Relaxed surfaces of TiNiGe (F-43m)

Miller indices refer to the conventional cell with roughly a = 5.6 Å. A slab's termination, or an adsorbate's site, needn't be the most stable one. Unless it was free, the lattice is the bulk crystal's, which may come from another functional.

A (111) slab (5 Ge, 5 Ni and 5 Ti atoms), relaxed in r2SCAN+rVV10 with the first 5 atoms held:
15
Lattice="3.9624 0 0 -1.9812 3.4315 0 0 0 29.2587" pbc="T T F"
Ge 0 2.288 12.203
Ti 0 0 13.821
Ni 0 2.288 14.629
Ge 1.981 1.144 15.438
Ti 0 2.288 17.056
Ti 0 2.288 7.447
Ni 1.981 1.144 8.119
Ge 0 0 8.955
Ti 1.981 1.144 10.579
Ni 0 0 11.394
Ni 1.981 1.144 17.859
Ge 0 0 18.66
Ti 1.981 1.144 20.308
Ni 0 0 21.094
Ge 0 2.288 21.642

A (100) slab (12 Ge, 12 Ni and 12 Ti atoms), relaxed in r2SCAN+rVV10:
36
Lattice="5.6036 0 0 0 5.6036 0 0 0 31.5109" pbc="T T F"
Ni 1.401 4.203 7.532
Ge 5.575 0.029 8.695
Ge 2.831 2.773 8.695
Ti 2.86 0.059 8.781
Ti 5.545 2.743 8.781
Ni 1.401 1.401 10.172
Ni 4.203 4.203 10.172
Ti 0 0 11.549
Ti 2.802 2.802 11.549
Ge 2.804 0.002 11.555
Ge 5.602 2.8 11.555
Ni 1.401 4.203 12.95
Ni 4.203 1.401 12.952
Ge 0 0 14.355
Ti 0.001 2.803 14.354
Ge 2.802 2.802 14.355
Ti 2.801 5.603 14.354
Ni 1.401 1.401 15.755
Ni 4.203 4.203 15.755
Ge 2.802 0 17.156
Ti 5.603 0.001 17.157
Ge 0 2.802 17.156
Ti 2.803 2.801 17.157
Ni 4.203 1.401 18.561
Ni 1.401 4.203 18.559
Ti 2.802 0 19.962
Ti 0 2.802 19.962
Ge 2.8 2.804 19.956
Ge 0.002 5.602 19.956
Ni 1.401 1.401 21.339
Ni 4.203 4.203 21.339
Ti 2.743 2.86 22.73
Ti 0.059 5.545 22.73
Ge 0.029 2.831 22.816
Ge 2.773 5.575 22.816
Ni 4.203 1.401 23.979

A (110) slab (8 Ge, 8 Ni and 8 Ti atoms), relaxed in r2SCAN+rVV10:
24
Lattice="3.9624 0 0 0 5.6036 0 0 0 28.5683" pbc="T T F"
Ge 0 0.072 7.367
Ni 1.981 1.422 7.436
Ti 0 2.84 7.388
Ge 1.981 2.801 9.332
Ni 0 4.165 9.329
Ti 1.981 5.589 9.323
Ni 1.981 1.394 11.315
Ti 0 2.782 11.312
Ge 0 5.59 11.313
Ge 1.981 2.791 13.296
Ni 0 4.189 13.294
Ti 1.981 5.592 13.293
Ni 1.981 1.387 15.275
Ti 0 2.79 15.275
Ge 0 5.593 15.272
Ge 1.981 2.788 17.255
Ni 0 4.196 17.254
Ti 1.981 5.584 17.256
Ni 1.981 1.363 19.24
Ti 0 2.787 19.245
Ge 0 5.602 19.236
Ni 0 4.224 21.132
Ti 1.981 0.038 21.18
Ge 1.981 2.873 21.201

A (331) slab (10 Ge, 10 Ni and 10 Ti atoms), relaxed in r2SCAN+rVV10 with the first 12 atoms held:
30
Lattice="3.9624 0 0 1.9812 8.6358 0 0 0 26.9128" pbc="T T F"
Ti 3.962 3.636 11.207
Ni 1.981 2.273 11.528
Ge 3.962 0.909 11.849
Ti 1.981 6.818 12.492
Ni 3.962 5.454 12.814
Ge 1.981 4.091 13.135
Ti 1.981 1.364 13.778
Ni 0 0 14.099
Ge 3.962 7.272 14.421
Ti 3.962 4.545 15.063
Ni 1.981 3.182 15.385
Ge 3.962 1.818 15.706
Ti 3.962 2.697 7.484
Ni 1.981 1.398 7.779
Ge 3.962 0.059 8.009
Ti 1.981 5.953 8.613
Ni 3.962 4.564 8.919
Ge 1.981 3.234 9.279
Ti 1.981 0.444 9.942
Ni 1.981 7.697 10.249
Ge 3.962 6.347 10.546
Ti 1.981 7.742 16.363
Ni 3.962 6.369 16.655
Ge 1.981 5.027 16.964
Ti 1.981 2.26 17.676
Ni 3.962 0.93 17.998
Ge 3.962 8.244 18.244
Ti 3.962 5.61 18.85
Ni 1.981 4.174 19.132
Ge 3.962 2.977 19.329
